Relaxed crystal structures

Rb3TmF6 (Fm-3m), relaxed in r2SCAN:
{"group": "Fm-3m", "cell": {"a": 9.483}, "sites": [["Rb", "4a", 0, 0, 0], ["Rb", "8c", 0.25, 0.25, 0.25], ["Tm", "4b", 0.5, 0.5, 0.5], ["F", "24e", 0.2767, 0, 0]]}

RbKMg2F6 (Fm-3m), relaxed in r2SCAN:
{"group": "Fm-3m", "cell": {"a": 8.03}, "sites": [["K", "4a", 0, 0, 0], ["Rb", "4b", 0.5, 0.5, 0.5], ["Mg", "8c", 0.25, 0.25, 0.25], ["F", "24d", 0, 0.25, 0.25]]}

Rb2MgBeF6 (Fm-3m), relaxed in r2SCAN:
{"group": "Fm-3m", "cell": {"a": 7.839}, "sites": [["Be", "4a", 0, 0, 0], ["Mg", "4b", 0.5, 0.5, 0.5], ["Rb", "8c", 0.25, 0.25, 0.25], ["F", "24e", 0.2359, 0, 0]]}

CsRbMg2F6 (Fm-3m), relaxed in r2SCAN:
{"group": "Fm-3m", "cell": {"a": 8.25}, "sites": [["Cs", "4a", 0, 0, 0], ["Rb", "4b", 0.5, 0.5, 0.5], ["Mg", "8c", 0.25, 0.25, 0.25], ["F", "24d", 0, 0.25, 0.25]]}

Rb2LiAlF6 (P-3m1), relaxed in r2SCAN:
{"group": "P-3m1", "cell": {"a": 5.866, "c": 4.902}, "sites": [["Al", "1a", 0, 0, 0], ["Li", "1b", 0, 0, 0.5], ["Rb", "2d", "1/3", "2/3", 0.731], ["F", "6i", 0.1421, 0.8579, 0.223]]}

Rb2LiAlF6 (R3), relaxed in r2SCAN:
{"group": "R3", "cell": {"a": 6.376, "c": 13.942}, "sites": [["Al", "3a", 0, 0, 0], ["Li", "3a", 0, 0, 0.1812], ["Rb", "3a", 0, 0, 0.4972], ["Rb", "3a", 0, 0, 0.7504], ["F", "9b", 0.0306, 0.2346, 0.086], ["F", "9b", 0.9838, 0.7549, 0.9308]]}
